Relaxed surfaces of SnSe (Pnma)

Miller indices refer to the conventional cell with roughly a = 11.6 Å, b = 4.2 Å, c = 4.5 Å. A slab's termination, or an adsorbate's site, needn't be the most stable one. Unless it was free, the lattice is the bulk crystal's, which may come from another functional.

A (100) slab (8 Se and 8 Sn atoms), relaxed in r2SCAN+rVV10 with the first 8 atoms held:
16
Lattice="4.1212 0 0 0 4.5766 0 0 0 34.6174" pbc="T T F"
Sn 1.03 1.757 12.904
Se 3.091 4.51 13.232
Se 1.03 2.222 15.621
Sn 3.091 4.045 15.95
Sn 1.03 0.532 18.667
Se 3.091 2.355 18.996
Se 1.03 0.066 21.385
Sn 3.091 2.82 21.714
Sn 1.03 0.464 7.19
Se 3.091 2.321 7.454
Se 1.03 0.034 9.864
Sn 3.091 2.759 10.148
Sn 1.03 1.817 24.469
Se 3.091 4.542 24.753
Se 1.03 2.256 27.164
Sn 3.091 4.113 27.428
